Relaxed crystal structures

BaCa2Y6O12 (P-6), relaxed in r2SCAN:
{"group": "P-6", "cell": {"a": 10.207, "c": 3.379}, "sites": [["Ba", "1a", 0, 0, 0], ["Ca", "1c", "1/3", "2/3", 0], ["Ca", "1f", "2/3", "1/3", 0.5], ["Y", "3j", 0.0008, 0.3481, 0], ["Y", "3k", 0.3471, 0.3467, 0.5], ["O", "3j", 0.1125, 0.8051, 0], ["O", "3j", 0.5288, 0.3922, 0], ["O", "3k", 0.1315, 0.5261, 0.5], ["O", "3k", 0.2777, 0.0985, 0.5]]}

RaCa2Y6O12 (P-6), relaxed in r2SCAN:
{"group": "P-6", "cell": {"a": 10.259, "c": 3.383}, "sites": [["Ra", "1a", 0, 0, 0], ["Ca", "1c", "1/3", "2/3", 0], ["Ca", "1f", "2/3", "1/3", 0.5], ["Y", "3j", 0.0021, 0.35, 0], ["Y", "3k", 0.3494, 0.3481, 0.5], ["O", "3j", 0.1138, 0.802, 0], ["O", "3j", 0.53, 0.3938, 0], ["O", "3k", 0.1313, 0.5267, 0.5], ["O", "3k", 0.2821, 0.1002, 0.5]]}

BaSr2Y6O12 (P-6), relaxed in r2SCAN:
{"group": "P-6", "cell": {"a": 10.29, "c": 3.437}, "sites": [["Ba", "1a", 0, 0, 0], ["Sr", "1c", "1/3", "2/3", 0], ["Sr", "1f", "2/3", "1/3", 0.5], ["Y", "3j", 0.3481, 0.0016, 0], ["Y", "3k", 0.0022, 0.6552, 0.5], ["O", "3j", 0.1153, 0.806, 0], ["O", "3j", 0.5219, 0.3932, 0], ["O", "3k", 0.1232, 0.5197, 0.5], ["O", "3k", 0.2798, 0.1011, 0.5]]}

BaY6Mg2O12 (P-6), relaxed in r2SCAN:
{"group": "P-6", "cell": {"a": 10.122, "c": 3.295}, "sites": [["Ba", "1a", 0, 0, 0], ["Mg", "1c", "1/3", "2/3", 0], ["Mg", "1f", "2/3", "1/3", 0.5], ["Y", "3j", 0.0068, 0.3516, 0], ["Y", "3k", 0.3514, 0.3445, 0.5], ["O", "3j", 0.1068, 0.8037, 0], ["O", "3j", 0.5383, 0.3912, 0], ["O", "3k", 0.1428, 0.5353, 0.5], ["O", "3k", 0.2751, 0.0942, 0.5]]}

SrCa2Y6O12 (P-6), relaxed in r2SCAN:
{"group": "P-6", "cell": {"a": 10.098, "c": 3.382}, "sites": [["Sr", "1a", 0, 0, 0], ["Ca", "1c", "1/3", "2/3", 0], ["Ca", "1f", "2/3", "1/3", 0.5], ["Y", "3j", -0.0027, 0.3437, 0], ["Y", "3k", 0.3426, 0.3451, 0.5], ["O", "3j", 0.111, 0.8098, 0], ["O", "3j", 0.5257, 0.3879, 0], ["O", "3k", 0.1312, 0.5238, 0.5], ["O", "3k", 0.2668, 0.094, 0.5]]}

SrCa2Lu6O12 (P-6), relaxed in r2SCAN:
{"group": "P-6", "cell": {"a": 9.955, "c": 3.305}, "sites": [["Sr", "1a", 0, 0, 0], ["Ca", "1c", "1/3", "2/3", 0], ["Ca", "1f", "2/3", "1/3", 0.5], ["Lu", "3j", -0.0006, 0.346, 0], ["Lu", "3k", 0.3452, 0.3458, 0.5], ["O", "3j", 0.1125, 0.8073, 0], ["O", "3j", 0.5265, 0.3909, 0], ["O", "3k", 0.1294, 0.5239, 0.5], ["O", "3k", 0.2715, 0.0963, 0.5]]}
